Relaxed point defects in BaSrTiO4 (P4/nmm)

Each is one defect in a periodic cell, named by the atoms that it adds and removes. Nearby atoms may have rearranged, and its site needn't be the most stable one. Unless it was free, the lattice is the bulk crystal's, which may come from another functional.

One interstitial Ti atom (Ba16O64Sr16Ti17, charge +4), relaxed in r2SCAN:
113
Lattice="7.8994 7.8994 0 -7.8994 7.8994 0 0 0 12.9728" pbc="T T T"
Ba -0.961 2.944 1.389
Ba 2.965 3.042 1.413
O -2.92 4.912 1.359
O 0.948 4.957 1.36
Ba -4.938 6.835 1.414
Ba -1.01 6.931 1.39
Ba 2.962 6.963 1.35
O 0.933 8.885 1.368
O 4.994 8.883 1.368
Ba -1.015 10.844 1.389
Ba 2.965 10.812 1.352
O 0.947 12.809 1.358
O -2.921 12.859 1.36
Ba -0.958 14.83 1.39
O -6.762 8.886 1.479
O -3.111 8.884 1.48
O -2.896 2.932 3.346
Ti -2.92 4.863 3.309
Ti 0.948 5.023 3.311
Ti 4.979 5.02 3.311
O 2.963 5.097 3.265
O 0.923 6.938 3.346
O 5.003 6.938 3.345
O 2.962 8.885 3.343
O 0.923 10.83 3.345
O 2.963 12.674 3.265
Ti 0.948 12.764 3.309
O 1.041 2.977 3.406
O -0.986 4.934 3.374
O -6.861 6.881 3.402
O -3.013 6.883 3.401
Ti -6.886 8.893 3.375
Ti -2.986 8.891 3.375
O -1.074 8.885 3.45
Ti 0.977 8.892 3.372
Ti 4.951 8.891 3.373
O -3.015 10.877 3.406
O -0.987 12.833 3.374
O -0.901 0.985 3.45
O -4.937 8.883 3.817
Sr 2.963 3.5 4.997
Sr -4.936 6.371 4.997
Sr 2.964 6.993 5.143
Sr 2.964 10.783 5.143
Sr -0.967 2.984 5.169
Sr -1.012 6.895 5.17
Sr -1.006 10.882 5.169
Sr -0.96 14.793 5.17
O -2.982 4.852 5.318
O 1.007 5.012 5.317
O 4.918 5.014 5.317
O 0.995 8.882 5.31
O 4.93 8.882 5.31
O 1.009 12.75 5.318
O -6.808 8.874 5.503
O -3.067 8.874 5.504
Ti -4.938 8.882 6.03
O -4.936 7.474 7.192
O -4.937 10.292 7.185
O 2.964 6.94 7.611
O 2.964 10.832 7.611
O -0.979 2.975 7.654
O -0.992 6.899 7.655
O -0.993 10.873 7.653
O -0.981 14.798 7.655
Sr -2.894 4.905 7.805
Sr 0.919 4.97 7.805
Sr 1.001 8.887 7.788
Sr 4.925 8.887 7.788
Sr 0.921 12.805 7.805
Sr -2.892 12.869 7.805
Sr 0.793 0.987 7.974
Sr -2.767 8.887 7.974
O 2.963 4.855 9.422
O -4.936 5.019 9.422
Ti 2.963 6.91 9.538
Ti 2.963 10.863 9.538
O -2.96 2.983 9.577
Ti -1.014 2.972 9.615
O 1.024 2.952 9.566
O -0.987 4.936 9.61
O -6.876 6.923 9.566
O -2.997 6.923 9.566
Ti -0.961 6.902 9.615
O 0.986 6.891 9.578
O 4.94 6.891 9.578
Ti 6.887 6.902 9.615
O -0.942 8.886 9.632
O 2.963 8.887 9.571
O 6.867 8.886 9.631
O -2.998 10.851 9.566
Ti -0.96 10.871 9.614
O 0.986 10.883 9.578
O -0.986 12.836 9.61
O -4.936 8.888 9.668
Ti -4.936 6.93 9.776
Ti -4.936 10.845 9.78
O 2.964 6.856 11.531
O 2.962 10.916 11.532
Ba 0.928 0.985 11.614
O -0.959 2.954 11.597
O 2.962 2.995 11.617
Ba -2.938 4.894 11.572
Ba 0.964 4.981 11.574
Ba 4.963 4.976 11.574
O -4.936 6.88 11.614
O -1.015 6.919 11.598
Ba -2.902 8.888 11.614
Ba 1.016 8.884 11.557
Ba 4.91 8.888 11.557
O -1.012 10.854 11.597
Ba 0.964 12.797 11.573
O -0.961 14.818 11.599

O in place of one Ba atom (Ba15O65Sr16Ti16, charge +2), loosely relaxed in r2SCAN:
112
Lattice="7.8994 7.8994 0 -7.8994 7.8994 0 0 0 12.9728" pbc="T T T"
O -6.761 8.9 0.3
Ba -0.992 2.976 1.357
O -2.955 4.929 1.373
O 0.988 4.922 1.384
O 4.945 4.943 1.374
Ba -4.91 6.903 1.393
Ba -0.984 6.912 1.39
Ba 2.955 6.918 1.386
O -2.967 8.886 1.401
O 0.983 8.886 1.408
O 4.956 8.886 1.378
Ba -4.91 10.87 1.395
Ba -0.984 10.86 1.388
Ba 2.955 10.854 1.386
O 0.988 12.85 1.384
Ba -0.992 14.796 1.358
O -0.915 0.987 3.303
O 0.995 2.891 3.313
O -6.905 6.982 3.314
O -2.953 2.96 3.37
O -4.935 4.938 3.378
Ti -2.956 4.934 3.369
O -0.987 4.927 3.376
Ti 0.989 4.937 3.372
O 2.965 4.934 3.377
O -2.961 6.907 3.384
O 0.989 6.897 3.401
O 4.947 6.912 3.369
O -4.995 8.886 3.356
Ti -2.954 8.885 3.383
O -0.994 8.887 3.409
Ti 0.991 8.886 3.402
O 2.979 8.886 3.396
Ti 4.938 8.887 3.366
O -2.961 10.865 3.384
O 0.989 10.874 3.402
Ti -2.955 12.839 3.369
O -0.987 12.845 3.376
Ti 0.99 12.835 3.372
Ti 0.988 0.987 3.683
Sr -1.05 3.017 5.192
Sr 3.022 3.026 5.178
Sr -4.877 6.847 5.178
Sr -0.99 6.904 5.162
Sr 2.97 6.906 5.162
Sr 6.849 6.856 5.192
Sr -0.991 10.868 5.163
Sr 2.97 10.866 5.162
O -2.964 4.925 5.339
O 0.98 4.861 5.316
O 4.935 4.946 5.339
O -3.019 8.886 5.328
O 0.999 8.886 5.345
O 5.009 8.886 5.313
O 0.98 12.911 5.317
O 0.965 0.988 5.465
O -1.05 2.975 7.64
O 2.953 2.982 7.625
O -4.948 6.886 7.626
O -1.004 6.914 7.623
O 2.937 6.865 7.633
O 6.849 6.892 7.641
O -1.005 10.85 7.623
O 2.936 10.897 7.632
Sr -2.955 4.91 7.837
Sr 0.945 4.949 7.808
Sr 4.943 4.958 7.837
Sr -2.932 8.883 7.803
Sr 0.958 8.885 7.826
Sr 4.944 8.885 7.812
Sr 0.947 12.819 7.809
Sr 0.916 0.984 7.925
Ti 2.909 2.924 9.523
O 0.961 2.995 9.537
Ti -4.987 6.944 9.527
O -4.922 8.883 9.523
O 0.96 14.772 9.54
O -1.01 4.944 9.578
O 2.934 4.911 9.617
O -2.99 6.914 9.583
Ti -1.008 6.907 9.605
O 0.967 6.907 9.59
Ti 2.947 6.913 9.597
O 4.898 6.909 9.579
O -1.001 8.883 9.589
O 2.933 8.883 9.572
O 6.845 8.883 9.573
O -2.991 10.853 9.586
Ti -1.01 10.863 9.606
O 0.967 10.86 9.591
Ti 2.947 10.857 9.597
O 4.898 10.858 9.579
O -1.01 12.822 9.577
O 2.936 12.853 9.613
Ti -0.961 2.922 9.651
Ti 6.938 6.947 9.652
O 2.974 2.98 11.613
O -1.115 3.065 11.561
Ba 0.961 4.879 11.571
Ba 4.912 4.918 11.553
Ba -2.987 4.95 11.553
O 6.784 6.804 11.562
O -4.919 6.883 11.607
O -1.004 6.909 11.59
O 2.947 6.907 11.588
Ba -3.025 8.884 11.563
Ba 0.973 8.884 11.557
Ba 4.97 8.885 11.58
O -1.004 10.858 11.59
O 2.947 10.86 11.588
Ba 0.963 12.888 11.571
O -5.944 8.9 12.243

O in place of one Ba atom (Ba15O65Sr16Ti16, charge -2), loosely relaxed in r2SCAN:
112
Lattice="7.8994 7.8994 0 -7.8994 7.8994 0 0 0 12.9728" pbc="T T T"
Ba -0.919 2.864 1.322
Ba -5.035 6.98 1.324
Ba 2.928 2.928 1.368
O -2.96 4.94 1.365
O 0.988 4.917 1.37
O 4.938 4.938 1.395
Ba -0.992 6.907 1.388
Ba 2.973 6.908 1.399
Ba 6.938 6.938 1.438
O -2.983 8.888 1.37
O 0.995 8.894 1.363
O 4.932 8.884 1.399
Ba -0.991 10.872 1.399
Ba 2.971 10.871 1.387
O 0.984 12.833 1.398
O 1.034 1.034 1.584
Ti -2.96 4.939 3.345
O -2.959 2.966 3.375
O -4.934 4.941 3.376
O -0.985 4.937 3.373
Ti 0.981 4.928 3.392
O 2.958 4.931 3.388
Ti 4.927 4.927 3.387
O -2.962 6.915 3.373
O 0.989 6.918 3.364
O 4.922 6.913 3.425
Ti -2.97 8.88 3.394
O -0.982 8.889 3.365
Ti 0.986 8.885 3.377
O 2.958 8.892 3.387
Ti 4.933 8.897 3.403
O -2.968 10.858 3.387
O 0.992 10.858 3.386
O -0.987 12.822 3.425
Ti 0.998 12.832 3.403
Ti 0.991 0.991 3.457
O 0.984 2.986 3.465
O -4.914 8.884 3.464
O 6.9 8.886 3.453
O 0.986 14.8 3.453
Sr -1.004 2.982 5.182
Sr 2.969 2.97 5.184
Sr -4.917 6.895 5.182
Sr -0.982 6.918 5.163
Sr 2.945 6.916 5.169
Sr 6.904 6.905 5.151
Sr -0.982 10.845 5.169
Sr 2.967 10.867 5.163
O -2.957 4.942 5.332
O 0.985 5.005 5.349
O -2.896 8.886 5.349
O 0.98 8.88 5.336
O 1 1.001 5.427
O 4.918 4.919 5.354
O 4.897 8.918 5.358
O 1.018 12.796 5.358
O -0.99 3.009 7.62
O 2.979 2.981 7.622
O -4.889 6.906 7.619
O 2.955 6.944 7.624
O -0.942 6.958 7.617
O 2.947 10.846 7.617
O -0.954 10.857 7.625
O -1.009 14.786 7.565
Sr -2.958 4.943 7.827
Sr 0.993 4.948 7.825
Sr 4.891 4.891 7.826
Sr -2.95 8.889 7.825
Sr 0.999 8.896 7.828
Sr 4.88 8.946 7.818
Sr 1.048 12.781 7.818
Sr 1.044 1.043 7.87
Ti 6.945 6.944 9.414
O 6.871 8.877 9.494
O 0.979 14.773 9.493
Ti -0.937 2.93 9.631
O -2.968 2.97 9.574
O 0.998 3.011 9.559
O -4.929 4.932 9.574
O -0.973 4.968 9.558
O 2.969 4.955 9.578
O -2.931 6.926 9.561
Ti -0.991 6.907 9.583
O 1.006 6.924 9.601
Ti 2.975 6.92 9.603
O 4.954 6.912 9.55
Ti -4.97 6.964 9.632
O -4.883 8.897 9.552
O -0.974 8.905 9.602
O 2.976 8.895 9.608
O -2.942 10.866 9.578
Ti -0.979 10.874 9.601
O 0.996 10.875 9.608
Ti 2.983 10.883 9.637
O -0.987 12.854 9.554
Ti 2.927 2.927 9.663
O -1.053 3.072 11.535
Ba 4.926 4.925 11.548
O -4.833 6.852 11.535
O 3.043 3.042 11.574
Ba 0.982 4.897 11.562
Ba -2.947 4.954 11.552
O 6.778 6.78 11.608
O -0.974 6.925 11.615
O 2.99 6.915 11.612
Ba -3.001 8.883 11.562
Ba 1 8.901 11.562
Ba 5.092 8.87 11.579
O -0.983 10.889 11.614
O 2.976 10.876 11.615
Ba 0.97 12.992 11.58
O 7.752 7.756 12.168

O in place of one Ba atom (Ba15O65Sr16Ti16, charge -4), loosely relaxed in r2SCAN:
112
Lattice="7.8994 7.8994 0 -7.8994 7.8994 0 0 0 12.9728" pbc="T T T"
Ba -0.892 2.862 1.268
Ba -0.898 14.897 1.271
O -2.953 4.945 1.375
O 1.013 4.941 1.381
Ba -4.961 6.943 1.366
Ba -0.981 6.903 1.398
Ba 2.97 6.893 1.395
O -2.977 8.885 1.367
O 1.02 8.884 1.352
Ba -4.96 10.826 1.365
Ba -0.979 10.858 1.396
Ba 2.967 10.869 1.395
O -2.949 12.824 1.376
O 1.013 12.834 1.381
O 4.752 8.885 1.496
O -6.639 8.888 1.661
O -0.963 8.885 3.343
O -0.976 0.983 3.411
O -2.95 2.973 3.407
O -4.919 4.937 3.378
Ti -2.947 4.923 3.36
Ti 0.985 4.916 3.399
O 2.979 4.932 3.38
O -0.97 4.969 3.425
O -2.945 6.915 3.382
O 1.006 6.921 3.375
O 4.949 6.899 3.408
Ti -2.972 8.879 3.415
Ti 0.999 8.877 3.387
Ti 4.944 8.88 3.366
O -2.948 10.856 3.383
O 1.007 10.857 3.374
Ti -2.951 12.835 3.361
O -0.969 12.799 3.425
Ti 0.987 12.835 3.399
O 1.002 2.991 3.471
Ti -6.912 8.874 3.457
O 2.943 8.884 3.469
O 1.003 14.786 3.477
O -4.861 8.882 3.564
Sr -1.002 2.951 5.168
Sr 2.978 2.978 5.19
Sr -4.915 6.877 5.188
Sr -0.975 6.934 5.162
Sr 2.972 6.901 5.161
Sr 6.894 6.905 5.168
Sr -0.975 10.824 5.161
Sr 2.971 10.858 5.16
O -2.973 4.956 5.343
O 0.932 8.888 5.345
O -2.971 12.815 5.343
O 1.034 5.003 5.354
O -6.886 8.9 5.444
O -2.815 8.885 5.365
O 4.931 8.888 5.372
O 1.035 12.773 5.354
O -1.003 3.001 7.573
O -4.898 6.893 7.615
O 2.921 6.904 7.599
O -0.967 6.994 7.597
O -0.967 10.763 7.596
O -4.895 10.867 7.617
O 2.923 10.854 7.598
O -1.002 14.76 7.572
Sr -2.964 4.937 7.818
Sr 1.009 4.939 7.811
Sr -2.944 8.88 7.824
Sr 0.977 8.881 7.815
Sr 4.951 8.879 7.814
Sr -2.967 12.823 7.815
Sr 1.01 12.819 7.812
Sr -6.898 8.881 7.873
O 0.998 3.007 9.519
O -0.984 4.989 9.465
O 4.912 6.908 9.523
O -4.896 8.88 9.548
O 2.934 8.879 9.547
O 6.888 8.881 9.512
O 4.912 10.851 9.524
O -0.985 12.771 9.461
O 0.999 14.752 9.517
Ti -0.941 2.93 9.605
O 2.965 4.939 9.566
Ti -4.972 6.948 9.641
O -2.95 6.916 9.574
Ti -0.983 6.895 9.565
O 0.986 6.905 9.588
Ti 2.99 6.91 9.585
O -0.983 8.88 9.614
Ti -4.973 10.814 9.643
O -2.949 10.844 9.574
Ti -0.983 10.866 9.565
O 0.987 10.855 9.588
Ti 2.99 10.851 9.585
O 2.966 12.819 9.566
Ti -0.939 14.833 9.604
O -1.07 3.238 11.416
O -1.069 14.521 11.413
Ba -2.972 4.948 11.529
Ba 0.991 4.883 11.544
Ba 1.003 8.884 11.544
Ba -2.975 12.814 11.53
Ba 0.991 12.876 11.54
O -4.876 6.851 11.562
O -0.981 6.893 11.622
O 2.96 6.898 11.598
Ba -2.997 8.882 11.559
Ba 5.109 8.878 11.61
O -4.875 10.908 11.562
O -0.982 10.871 11.622
O 2.964 10.863 11.598
O -0.78 0.982 12.875

O in place of one Ba atom (Ba15O65Sr16Ti16, charge +1, atomic moments summing to 0.9 μB), loosely relaxed in r2SCAN:
112
Lattice="7.8994 7.8994 0 -7.8994 7.8994 0 0 0 12.9728" pbc="T T T"
O -6.855 8.857 0.403
Ba -1.012 2.983 1.358
O -2.958 4.935 1.376
O 0.99 4.917 1.383
O 4.937 4.938 1.374
Ba -4.912 6.888 1.388
Ba -0.98 6.92 1.379
Ba 2.954 6.915 1.377
O -2.982 8.891 1.389
O 0.989 8.888 1.411
O 4.952 8.885 1.384
Ba -4.902 10.894 1.432
Ba -0.983 10.854 1.383
Ba 2.959 10.86 1.376
O 0.986 12.851 1.388
Ba -1.008 14.788 1.37
O -0.916 0.987 3.312
O 0.992 2.89 3.311
O -6.908 6.981 3.319
O -5.003 8.889 3.336
O -2.957 2.961 3.381
O -4.936 4.938 3.384
Ti -2.96 4.928 3.372
O -0.987 4.932 3.376
Ti 0.981 4.945 3.375
O 2.965 4.936 3.385
Ti 4.946 4.95 3.38
O -2.963 6.91 3.379
O 0.987 6.898 3.402
O 4.942 6.912 3.379
Ti -2.953 8.883 3.375
O -1 8.886 3.405
Ti 0.988 8.888 3.4
O 2.976 8.887 3.398
Ti 4.935 8.889 3.373
O -2.964 10.865 3.385
O 0.989 10.875 3.404
O -0.988 12.843 3.38
Ti 0.987 12.833 3.377
Ti 0.984 0.984 3.685
Sr -1.044 3.013 5.199
Sr 3.019 3.022 5.159
Sr -4.879 6.852 5.179
Sr -0.993 6.91 5.164
Sr 2.96 6.909 5.173
Sr 6.855 6.862 5.199
Sr -0.993 10.862 5.164
Sr 2.962 10.864 5.172
O -2.958 4.936 5.339
O 0.979 4.857 5.314
O 4.942 4.942 5.342
O -3.035 8.883 5.319
O 0.998 8.885 5.339
O 5.005 8.884 5.317
O 0.98 12.913 5.319
O 0.977 0.988 5.467
O -1.016 2.952 7.633
O 2.955 2.981 7.581
O -4.96 6.9 7.623
O -1.002 6.929 7.608
O 2.927 6.865 7.623
O 6.88 6.909 7.637
O -1.019 10.84 7.614
O 2.926 10.88 7.619
Sr -2.941 4.898 7.838
Sr 0.944 4.96 7.806
Sr 4.969 4.981 7.838
Sr -2.905 8.87 7.802
Sr 0.974 8.886 7.822
Sr 4.965 8.888 7.822
Sr 0.961 12.823 7.816
Sr 0.9 0.972 7.93
Ti 2.932 2.933 9.438
O 0.985 2.994 9.547
Ti -4.972 6.942 9.522
O -4.924 8.894 9.534
O -1.004 4.947 9.565
O 2.946 4.905 9.603
O -2.989 6.91 9.568
Ti -0.989 6.901 9.593
O 0.966 6.907 9.585
Ti 2.971 6.917 9.594
O 4.902 6.91 9.575
O -1.007 8.884 9.59
O 2.943 8.88 9.568
O 6.849 8.88 9.592
O -3 10.858 9.574
Ti -0.984 10.869 9.601
O 0.963 10.862 9.584
Ti 2.972 10.862 9.59
O 4.905 10.857 9.574
O -1.005 12.821 9.568
O 2.945 12.851 9.594
O 0.97 14.775 9.565
Ti -0.951 2.924 9.664
Ti 6.944 6.944 9.657
Ba -2.98 4.938 11.546
Ba 4.932 4.942 11.542
Ba -3.012 8.87 11.54
O 3.012 3.021 11.63
O -1.083 3.056 11.57
Ba 0.965 4.907 11.553
O 6.786 6.796 11.583
O -4.886 6.858 11.63
O -1.011 6.912 11.6
O 2.94 6.906 11.598
Ba 0.978 8.886 11.553
Ba 4.967 8.885 11.574
O -1.014 10.861 11.6
O 2.936 10.856 11.593
Ba 0.985 12.888 11.563
O -6.205 8.854 12.261

O in place of one Ba atom (Ba15O65Sr16Ti16, charge -1, atomic moments summing to 0.8 μB), loosely relaxed in r2SCAN:
112
Lattice="7.8994 7.8994 0 -7.8994 7.8994 0 0 0 12.9728" pbc="T T T"
Ba -0.933 2.881 1.344
O -2.947 4.943 1.374
O 0.983 4.912 1.38
Ba -0.984 6.913 1.394
Ba 2.964 6.905 1.401
Ba -4.995 6.958 1.361
O -2.984 8.881 1.384
O 0.998 8.894 1.37
O 4.941 8.88 1.377
Ba -4.966 10.825 1.376
Ba -0.995 10.862 1.401
Ba 2.975 10.87 1.397
O -2.947 12.847 1.375
O 0.979 12.85 1.37
Ba 6.941 6.947 1.486
O -6.858 8.914 1.573
O -2.957 2.96 3.374
O -4.936 4.939 3.369
Ti -2.957 4.935 3.358
O -0.984 4.934 3.389
Ti 0.981 4.928 3.395
O 2.966 4.933 3.378
O -2.958 6.911 3.389
O 0.99 6.915 3.376
O 4.931 6.914 3.407
Ti -2.968 8.878 3.403
O -0.979 8.887 3.378
Ti 0.981 8.879 3.378
O 2.962 8.886 3.387
Ti 4.929 8.897 3.4
O 6.904 8.891 3.441
O -2.963 10.862 3.383
O 0.991 10.859 3.38
Ti -2.972 12.824 3.382
O -0.983 12.825 3.412
Ti 0.997 12.831 3.398
O 0.99 2.98 3.462
Ti -6.9 8.894 3.451
O -4.911 8.884 3.476
O 0.992 14.799 3.45
Sr 6.901 6.903 5.125
Sr -1.004 2.974 5.187
Sr 2.974 2.975 5.187
Sr -4.92 6.889 5.19
Sr -0.979 6.917 5.17
Sr 2.955 6.909 5.171
Sr -0.986 10.853 5.171
Sr 2.963 10.863 5.15
O -2.968 4.93 5.337
O 4.916 4.918 5.344
O 0.985 8.884 5.342
O 1.019 12.794 5.348
O 0.991 0.992 5.418
O 0.999 4.991 5.353
O -2.895 8.893 5.358
O 4.903 8.911 5.351
O -1.025 14.755 7.537
O -0.977 3.019 7.629
O -4.887 6.921 7.629
O -0.949 6.946 7.628
O 3.027 6.938 7.64
O 2.932 10.832 7.609
O -4.917 10.875 7.635
O -0.957 10.921 7.64
Sr -2.952 4.947 7.825
Sr 0.978 4.929 7.822
Sr 4.881 4.881 7.816
Sr -6.839 8.95 7.847
Sr -2.967 8.877 7.823
Sr 0.982 8.882 7.822
Sr 4.871 8.927 7.8
Sr 1.032 12.778 7.797
Ti -0.966 14.827 9.356
O 6.869 8.872 9.475
O 0.977 14.776 9.489
Ti -0.945 2.903 9.623
O 0.998 3.006 9.571
O -0.974 4.963 9.578
O 2.976 4.957 9.581
O -2.934 6.923 9.58
Ti -1.011 6.888 9.592
O 1.017 6.919 9.588
Ti 2.947 6.901 9.606
O 4.994 6.919 9.632
Ti -4.993 6.959 9.635
O -4.879 8.896 9.57
O -0.975 8.913 9.59
O 2.97 8.891 9.598
O -2.938 10.87 9.582
Ti -0.999 10.851 9.601
O 0.994 10.87 9.597
Ti 2.973 10.877 9.579
O 4.924 10.86 9.551
O 2.964 12.824 9.553
O -0.977 12.888 9.639
Ti 2.923 2.925 9.667
O -1.078 3.028 11.539
Ba -2.96 4.936 11.546
O -4.869 6.821 11.544
Ba 1.034 12.844 11.545
O 3.066 3.067 11.577
Ba 0.977 4.892 11.576
O -0.967 6.93 11.604
O 2.99 6.918 11.61
O 6.945 6.968 11.648
Ba -3.004 8.882 11.58
Ba 0.982 8.884 11.565
Ba 4.926 8.944 11.55
O -0.975 10.887 11.613
O 2.961 10.87 11.609
Ba -2.975 12.821 11.557
O 7.718 7.985 12.11

O in place of one Ba atom (Ba15O65Sr16Ti16, charge -3, atomic moments summing to 0.8 μB), relaxed in r2SCAN:
112
Lattice="7.8994 7.8994 0 -7.8994 7.8994 0 0 0 12.9728" pbc="T T T"
Ba -0.897 2.878 1.305
O 1.008 8.883 1.35
Ba -0.904 14.876 1.31
O -2.954 4.942 1.372
O 0.998 4.924 1.373
Ba -0.989 6.904 1.386
Ba 2.978 6.899 1.39
Ba -4.987 6.96 1.36
O -2.986 8.886 1.372
O 4.895 8.885 1.414
Ba -4.986 10.807 1.362
Ba -0.985 10.859 1.388
Ba 2.974 10.864 1.389
O -2.952 12.823 1.372
O 0.998 12.847 1.374
O -6.757 8.889 1.653
O -0.984 0.983 3.438
O -2.954 2.962 3.388
O -4.928 4.937 3.371
Ti -2.958 4.926 3.351
Ti 0.981 4.919 3.398
O 2.971 4.931 3.372
O -0.977 4.955 3.402
O -2.954 6.911 3.378
O 1 6.918 3.361
O 4.945 6.908 3.389
Ti -2.978 8.879 3.403
O -0.971 8.884 3.354
Ti 0.987 8.879 3.367
O 2.962 8.884 3.395
Ti 4.938 8.88 3.378
O -2.955 10.859 3.378
O 1.001 10.855 3.363
Ti -2.961 12.833 3.355
O -0.977 12.811 3.405
Ti 0.982 12.836 3.399
O 0.991 2.986 3.482
Ti -6.919 8.876 3.496
O -4.891 8.882 3.523
O 0.991 14.788 3.485
Sr -1.019 2.972 5.179
Sr 2.983 2.984 5.192
Sr -4.912 6.873 5.191
Sr -0.979 6.925 5.158
Sr 2.958 6.907 5.159
Sr 6.878 6.888 5.179
Sr -0.977 10.834 5.158
Sr 2.959 10.855 5.16
O -2.968 4.939 5.336
O 4.931 4.931 5.337
O 1.013 5.009 5.349
O 0.979 8.886 5.325
O 4.908 8.887 5.349
O 1.016 12.765 5.349
O -6.896 8.894 5.446
O -2.857 8.885 5.353
O -1.017 2.986 7.595
O -4.913 6.88 7.617
O 2.919 6.926 7.605
O -0.963 6.969 7.597
O -0.965 10.792 7.597
O 2.924 10.836 7.605
O -4.911 10.88 7.618
O -1.015 14.777 7.594
Sr -2.971 4.933 7.821
Sr 1.01 4.944 7.815
Sr 4.927 4.927 7.822
Sr -2.951 8.88 7.819
Sr 0.992 8.882 7.814
Sr 4.936 8.882 7.815
Sr 1.01 12.815 7.816
Sr -6.904 8.88 7.879
O 0.986 3.006 9.535
O -0.984 4.972 9.502
O 4.91 6.913 9.533
O -4.897 8.88 9.541
O 6.873 8.881 9.536
O 4.911 10.848 9.537
O -0.984 12.789 9.502
O 0.986 14.754 9.535
Ti -0.948 2.932 9.611
O 2.96 4.945 9.571
Ti -4.974 6.947 9.644
O -2.95 6.916 9.564
Ti -0.986 6.899 9.567
O 0.986 6.911 9.594
Ti 2.989 6.909 9.598
O -0.986 8.881 9.6
O 2.958 8.881 9.586
Ti -4.975 10.815 9.645
O -2.95 10.844 9.565
Ti -0.986 10.863 9.568
O 0.986 10.851 9.594
Ti 2.988 10.853 9.6
O 2.96 12.815 9.571
Ti -0.948 14.831 9.609
O -1.117 3.165 11.466
Ba 0.985 4.88 11.548
Ba -2.979 4.958 11.537
Ba 0.995 8.883 11.549
Ba -2.98 12.807 11.536
Ba 0.983 12.883 11.55
O -1.119 14.599 11.464
O -4.869 6.845 11.555
O -0.982 6.899 11.613
O 2.971 6.916 11.611
Ba -2.996 8.878 11.556
Ba 5.119 8.88 11.61
O 2.972 10.847 11.611
O -4.868 10.916 11.555
O -0.984 10.863 11.613
O -0.162 0.968 12.758

O in place of one Sr atom (Ba16O65Sr15Ti16, charge -2), loosely relaxed in r2SCAN:
112
Lattice="7.8994 7.8994 0 -7.8994 7.8994 0 0 0 12.9728" pbc="T T T"
O -6.897 8.899 1.32
Ba -1.029 2.996 1.39
Ba 2.981 2.983 1.386
O -2.958 4.94 1.382
O 0.973 4.914 1.419
Ba -4.899 6.87 1.387
Ba -0.998 6.907 1.418
Ba 2.952 6.916 1.408
Ba 6.885 6.892 1.358
O -2.986 8.877 1.416
O 0.988 8.884 1.414
O 4.897 8.886 1.38
Ba -0.981 10.846 1.408
Ba 2.967 10.867 1.413
O -2.964 12.832 1.371
O 0.984 12.8 1.379
Ti 0.989 0.987 3.209
O 6.898 8.878 3.286
O 0.973 14.799 3.288
O 0.986 2.916 3.438
O -0.984 4.928 3.434
Ti 0.975 4.937 3.42
O 2.96 4.937 3.392
Ti 4.937 4.938 3.383
O -2.97 6.917 3.429
O 0.98 6.903 3.409
O 4.926 6.906 3.381
O -4.981 8.884 3.432
Ti -2.961 8.874 3.419
O -0.996 8.881 3.411
Ti 0.994 8.894 3.418
O 2.955 8.884 3.432
Ti 4.958 8.896 3.392
O -2.964 10.861 3.391
O 0.984 10.856 3.428
O 4.928 10.856 3.413
O -0.994 12.827 3.379
O 2.954 12.835 3.414
Ti 0.995 12.856 3.388
Ti -2.965 4.932 3.478
Sr 3.036 3.035 5.218
Sr 6.85 6.848 5.202
Sr -0.991 6.908 5.2
Sr 2.963 6.909 5.182
O -7.201 8.579 5.244
Sr -0.989 10.864 5.18
Sr 2.971 10.874 5.186
Sr -0.8 2.792 5.301
O 4.951 4.951 5.342
Sr -5.096 7.083 5.29
O 4.986 8.856 5.35
O 0.955 12.881 5.349
O -2.98 4.93 5.361
O 1.013 4.955 5.365
O -2.95 8.912 5.364
O 0.968 8.869 5.374
O 1.462 1.506 6.196
O 6.755 6.759 7.643
O -0.981 6.918 7.64
O 2.95 6.924 7.635
O 2.942 10.844 7.63
O -0.976 10.854 7.633
O -1.169 3.12 7.662
O 3.162 3.168 7.673
O -4.784 6.735 7.658
Sr -2.968 4.932 7.841
Sr 1 4.934 7.829
Sr -2.964 8.898 7.829
Sr 4.916 8.885 7.831
Sr 0.986 12.815 7.829
Sr 4.945 4.946 7.856
Sr 0.984 8.884 7.857
Ti -0.953 2.924 9.511
Ti 2.928 2.929 9.504
Ti -4.975 6.947 9.509
Ti 6.953 6.952 9.502
O 0.987 3.019 9.559
O -0.985 4.954 9.627
O 2.954 4.962 9.64
O -2.947 6.917 9.622
Ti -1.001 6.898 9.613
O 0.983 6.913 9.602
Ti 2.971 6.898 9.619
O 4.916 6.919 9.618
O -4.878 8.888 9.563
O -0.988 8.885 9.602
O 2.954 8.885 9.605
O 6.852 8.887 9.56
O -2.938 10.855 9.636
Ti -1 10.87 9.617
O 0.984 10.856 9.604
Ti 2.972 10.872 9.62
O 4.911 10.853 9.625
O -0.983 12.819 9.621
O 2.953 12.814 9.625
O 0.986 14.756 9.553
Ba 0.986 0.986 11.451
Ba 4.933 4.939 11.549
O -0.98 2.953 11.614
O 2.954 2.953 11.622
Ba -2.966 4.938 11.552
Ba 0.988 4.916 11.565
O -4.95 6.921 11.613
O -0.98 6.92 11.647
O 2.949 6.928 11.643
Ba -2.983 8.882 11.565
Ba 0.98 8.882 11.574
Ba 4.96 8.883 11.563
O 2.947 10.847 11.637
O -0.975 10.852 11.642
Ba 0.988 12.859 11.561
O -0.977 14.819 11.607
